Relaxed point defects in V3Ga2C (P4132)

Each is one defect in a periodic cell, named by the atoms that it adds and removes. Nearby atoms may have rearranged, and its site needn't be the most stable one. Unless it was free, the lattice is the bulk crystal's, which may come from another functional.

One interstitial Na atom (C16Ga32NaV48, net moment 1.1 μB), relaxed in r2SCAN with the lattice free:
97
Lattice="6.6443 6.6461 6.6053 -6.6162 6.6245 -6.6119 -6.6755 6.6179 6.6647" pbc="T T T"
V -5.789 8.004 -3.557
Ga -3.857 6.041 -2.827
V -2.881 8.261 -2.7
V -4.698 10.218 -2.48
Ga -8.718 11.116 -2.088
V -6.939 9.102 -1.351
Ga -4.632 7.772 -1.084
V -1.971 6.914 -0.821
C -5.795 10.74 -0.811
Ga -2.842 2.851 -0.45
Ga -2.892 9.493 -0.416
V -4.121 5.217 -0.257
V -4.113 11.849 -0.27
V -10.796 11.869 -0.252
V -0.838 4.697 0.269
V -7.459 11.286 0.299
V -0.81 11.335 0.255
Ga -5.97 13.505 0.426
Ga -6.271 7.086 0.489
C -9.126 12.393 0.833
C -2.468 12.432 0.831
C -2.48 5.803 0.854
V -5.28 9.658 0.882
Ga -1.193 2.107 1.206
Ga -7.88 8.749 1.245
Ga -1.2 8.751 1.192
V -3.582 7.464 1.428
V -10.264 14.002 1.441
V -3.544 14.1 1.392
V -3.019 4.13 1.949
V -3.042 10.767 1.94
V -9.699 10.743 1.951
Ga 1.123 5.49 2.098
Ga -5.278 5.569 2.077
Ga 1.202 12.055 2.063
Ga -5.426 12.011 2.205
V -1.374 6.351 2.5
C -4.154 9.119 2.521
C 2.491 9.134 2.469
V -8.042 13.013 2.481
V -1.375 12.983 2.486
C -10.794 15.716 2.532
Ga -0.46 10.427 2.822
Ga -0.455 3.758 2.854
Ga -7.125 10.4 2.894
V 0.833 8.025 2.999
V -5.794 14.657 3.009
V -5.823 8.03 3.081
V -2.485 8.57 3.603
V -2.456 15.202 3.595
Ga -3.744 6.188 3.845
Ga 2.865 6.177 3.753
Ga -3.758 12.822 3.785
C -0.812 7.469 4.129
V 1.956 10.224 4.125
C -0.814 14.081 4.134
C -7.571 14.168 4.077
C -7.498 7.451 4.172
V -4.72 10.227 4.18
V -4.626 16.856 4.202
Ga -2.128 11.124 4.523
Ga -8.768 11.126 4.554
V 0.279 5.775 4.678
V 0.243 12.404 4.702
V -6.421 12.484 4.713
V -0.228 9.179 5.114
V -6.935 15.75 5.226
V -6.935 9.113 5.277
Ga 2.151 7.853 5.381
Ga -4.555 14.478 5.425
Ga -4.515 7.858 5.479
V -1.914 6.862 5.765
V 4.722 6.92 5.785
C -5.848 10.789 5.818
C 0.85 10.793 5.804
V -1.961 13.545 5.772
C -5.818 17.41 5.82
Ga -2.873 16.113 6.177
Ga -2.871 9.525 6.272
V -4.214 11.915 6.334
V -0.832 11.311 6.932
Ga -6.212 7.088 7.114
Ga -6.231 13.739 7.069
Ga -0.884 8.534 7.346
C -2.49 12.491 7.405
V -5.297 9.681 7.492
V 1.408 9.693 7.458
V -5.275 16.298 7.459
V -3.622 14.105 8.024
V -3.299 11.051 8.503
C 2.5 9.137 9.114
V -1.392 12.981 9.115
Na -1.839 9.32 9.162
Ga -0.105 10.685 9.549
V -2.508 15.197 10.233
Ga -2.117 11.139 11.157
V 0.282 12.488 11.354
